Relaxed structures from a DFT study of these cases:
- an inhibitor layer of butanal (bound by butanal → C4H8O*) on amorphous MoO3 with 4.1 OH per nm² (a model of molybdenum's native oxide)
- a full inhibitor layer of butanal (bound by butanal → C4H8O*) on amorphous MoO3 with 4.1 OH per nm² (a model of molybdenum's native oxide)

They can include metastable forms and reference structures, such as a clean host or a free molecule. Learned potentials proposed many of the starting structures, and made any amorphous part.

A slab (C24H54Mo24O81), relaxed in r2SCAN+rVV10 with the first 43 atoms held:
183
Lattice="13 0 0 -6.5 11.2583 0 0 0 32.5" pbc="T T F"
O -2.151 4.494 6
O -0.95 9.185 7.229
O 8.567 1.091 7.396
Mo -2.117 4.834 7.626
O -1.539 6.527 7.747
O 6.435 5.624 7.984
O 9.152 5.327 8.115
O -0.499 4.087 8.322
O 10.257 3.019 8.43
O 5.813 8.746 8.506
O 2.169 2.164 8.592
O 3.189 4.625 8.637
Mo -1.074 8.255 8.609
O 0.763 7.199 8.722
Mo 8.963 1.84 8.828
O 2.924 8.847 8.979
O 7.749 3.328 9.081
Mo 7.602 5.463 9.164
O -2.623 8.65 9.317
O 4.824 2.537 9.488
Mo 2.947 3.269 9.6
O 0.022 9.267 9.84
O 9.829 0.616 9.915
O -0.38 1.605 9.937
O 7.693 7.056 9.885
Mo 1.635 8.255 9.87
Mo -0.291 3.282 9.985
O -5.095 9.765 10.029
O 7.378 1.193 10.089
Mo 6.277 8.704 10.109
O -2.503 11.09 10.23
Mo 6.331 2.698 10.397
O 1.331 3.843 10.587
O 6.424 4.612 10.554
O -1.199 6.78 10.633
O 5.244 7.024 10.683
O 5.21 9.742 10.908
Mo -3.538 9.984 10.949
O 9.081 5.018 10.977
O -1.529 3.874 11.064
O 2.178 7.141 11.236
O 3.85 4.557 11.278
O 2.118 9.838 11.312
O 2.998 2.036 11.4
Mo 9.021 0.251 11.635
O 9.066 2.456 11.742
Mo 4.891 5.758 11.899
O 5.952 2.427 12.041
O -2.735 8.561 11.979
Mo 9.659 4.058 12.297
Mo -1.493 7.24 12.26
O -4.094 10.888 12.342
O 10.299 0.197 12.711
O 0.189 7.842 12.681
O 7.526 0.499 12.824
O -2.071 5.726 12.952
Mo 2.78 1.732 13.104
O 0.832 2.055 13.069
O 6.042 4.979 13.096
O 3.906 6.666 13.07
O 7.132 8.512 13.091
Mo 1.971 7.295 13.211
O 4.514 0.76 13.498
O 11.074 3.027 13.563
O 8.623 4.454 13.628
O 3.307 3.173 13.782
Mo 6.242 1.141 13.95
O 1.52 5.983 14.176
O 2.445 8.602 14.199
Mo -0.499 2.306 14.308
O -1.676 7.954 14.349
O 6.58 2.778 14.574
H 4.179 8.908 14.617
H -2.596 10.393 14.711
Mo 7.217 8.373 14.796
O 2.273 0.819 14.865
O 5.077 9.169 14.911
Mo 6.417 4.785 14.971
O 12.077 0.785 15.118
O 6.464 6.592 15.084
O -4.148 7.867 15.101
O 6.477 0.143 15.288
H 8.903 2.952 15.505
O 0.051 3.397 15.501
H -2.665 5.73 15.622
O 7.214 9.979 15.641
O -2.706 10.157 15.648
O 4.962 4.529 15.74
Mo -2.149 8.204 16.007
O 7.727 4.427 16.291
O -2.353 6.212 16.404
Mo 5.261 10.453 16.395
C 8.585 3.337 16.48
O 3.632 10.855 16.475
Mo 2.838 0.55 16.554
O 4.173 1.557 16.678
H 7.157 1.794 16.682
H 0.512 6.489 16.763
O -0.707 8.549 16.793
H 1.647 8.798 16.83
H -0.242 4.139 16.984
H 3.076 7.792 17.034
O 9.779 3.801 17.104
C 7.923 2.25 17.31
O 7.196 7.834 17.295
O 1.501 1.52 17.409
H 8.664 1.456 17.463
H 1.764 5.485 17.48
H 8.139 8.059 17.495
C 2.292 8.329 17.571
O -3.257 8.489 17.624
O 5.28 9.023 17.613
O 12.634 0.214 17.7
C 0.957 6.189 17.714
O -0.581 4.285 17.904
H 4.507 6.464 17.915
H 6.07 5.688 18.05
H -0.258 2.179 18.113
O -3.511 10.688 18.091
C 0.36 1.284 18.193
H 2.773 9.116 18.151
Mo -2.735 5.163 18.276
C 6.371 8.44 18.266
H 6.501 3.456 18.354
C -0.07 5.46 18.532
C 1.5 7.397 18.469
C -2.889 9.506 18.512
H -1.8 9.656 18.462
C 7.267 2.718 18.601
C 5.283 6.175 18.629
H 5.859 1.08 18.717
O 8.925 6.075 18.655
O -1.236 6.223 18.799
H 6.924 9.257 18.76
H 0.662 7.945 18.911
H 9.708 1.672 19.07
O 10.641 1.883 19.207
H 4.295 4.316 19.153
C 6.623 1.55 19.341
H 7.983 3.234 19.25
H 2.123 7.045 19.301
C 5.87 7.422 19.277
H 0.338 5.165 19.51
H 7.357 0.778 19.593
C 0.76 1.042 19.644
C 4.712 5.198 19.647
H 1.307 0.1 19.707
H 2.592 2.159 19.736
O 10.295 4.095 19.807
H 1.159 3.144 19.878
H 6.716 7.144 19.915
H 5.128 7.922 19.911
C -3.284 9.169 19.936
H -4.376 9.114 20.005
H -2.896 8.168 20.15
H -0.169 0.922 20.208
C 1.599 2.19 20.194
C 10.748 2.813 20.232
H 3.915 5.658 20.239
H 6.148 1.878 20.269
H 5.484 4.856 20.343
H -1.18 2.904 20.442
H 4.158 11.034 20.49
H -3.037 11.183 20.646
C -2.727 10.174 20.935
H -1.633 10.165 20.876
H 8.917 2.335 21.215
H 2.576 11.03 21.269
C 9.975 2.436 21.485
C 3.65 11.114 21.451
C 1.719 2.159 21.711
H 2.131 1.209 22.056
H 2.37 2.957 22.074
H 3.947 10.258 22.061
C 10.477 1.162 22.17
H 0.743 2.283 22.187
H 10.045 3.282 22.173
H 11.559 1.24 22.323
H -4.261 9.91 22.444
C -3.172 9.874 22.359
H -2.852 8.875 22.666
H -2.758 10.591 23.07
H 10.037 1.133 23.171
